Relaxed surfaces of MgHg4Te5 (I-4m2)

Miller indices refer to the conventional cell with roughly a = 4.7 Å, c = 33.0 Å. A slab's termination, or an adsorbate's site, needn't be the most stable one. Unless it was free, the lattice is the bulk crystal's, which may come from another functional.

A (100) slab (32 Hg, 8 Mg and 40 Te atoms), relaxed in r2SCAN+rVV10 with the first 20 atoms held:
80
Lattice="4.5554 0 0 0 31.9931 0 0 0 30.264" pbc="T T F"
Hg 2.278 3.159 13.993
Te 0 4.773 13.993
Hg 2.278 9.612 13.993
Te 0 11.224 13.993
Mg 2.278 15.997 13.993
Te 0 17.53 13.993
Hg 2.278 22.381 13.993
Te 0 23.995 13.993
Hg 2.278 28.834 13.993
Te 0 30.459 13.993
Mg 0 0 16.271
Te 2.278 1.534 16.271
Hg 0 6.385 16.271
Te 2.278 7.998 16.271
Hg 0 12.837 16.271
Te 2.278 14.463 16.271
Hg 0 19.156 16.271
Te 2.278 20.769 16.271
Hg 0 25.608 16.271
Te 2.278 27.22 16.271
Te 2.278 1.72 6.675
Te 2.278 8.096 6.715
Te 2.278 20.9 6.703
Te 2.278 27.365 6.741
Te 2.278 14.598 6.786
Mg 0 0.502 7.55
Hg 0 6.791 7.619
Hg 0 19.605 7.607
Hg 0 26.056 7.636
Hg 0 13.3 7.663
Hg 2.278 3.077 9.109
Hg 2.278 9.525 9.091
Hg 2.278 22.323 9.089
Hg 2.278 28.775 9.135
Mg 2.278 15.979 9.181
Te 0 4.742 9.446
Te 0 11.182 9.43
Te 0 17.548 9.434
Te 0 23.98 9.437
Te 0 30.47 9.393
Te 2.278 1.603 11.606
Te 2.278 8.079 11.599
Te 2.278 14.53 11.608
Te 2.278 20.869 11.591
Te 2.278 27.303 11.602
Mg 0 0.026 11.703
Hg 0 6.446 11.736
Hg 0 12.866 11.715
Hg 0 25.667 11.742
Hg 0 19.239 11.754
Hg 2.278 3.243 18.51
Hg 2.278 9.671 18.522
Hg 2.278 22.443 18.528
Hg 2.278 28.863 18.549
Mg 2.278 16.022 18.561
Te 0 4.872 18.673
Te 0 11.307 18.662
Te 0 17.6 18.658
Te 0 24.076 18.665
Te 0 30.527 18.656
Te 2.278 1.552 20.83
Te 2.278 7.984 20.827
Te 2.278 20.738 20.818
Te 2.278 27.179 20.834
Te 2.278 14.474 20.871
Hg 0 12.778 21.129
Mg 0 31.976 21.083
Hg 0 6.327 21.175
Hg 0 19.074 21.155
Hg 0 25.521 21.173
Hg 2.278 10.06 22.628
Hg 2.278 22.788 22.645
Hg 2.278 29.297 22.601
Hg 2.278 3.608 22.657
Mg 2.278 16.498 22.714
Te 0 11.368 23.523
Te 0 24.092 23.549
Te 0 30.595 23.478
Te 0 4.903 23.561
Te 0 17.717 23.589
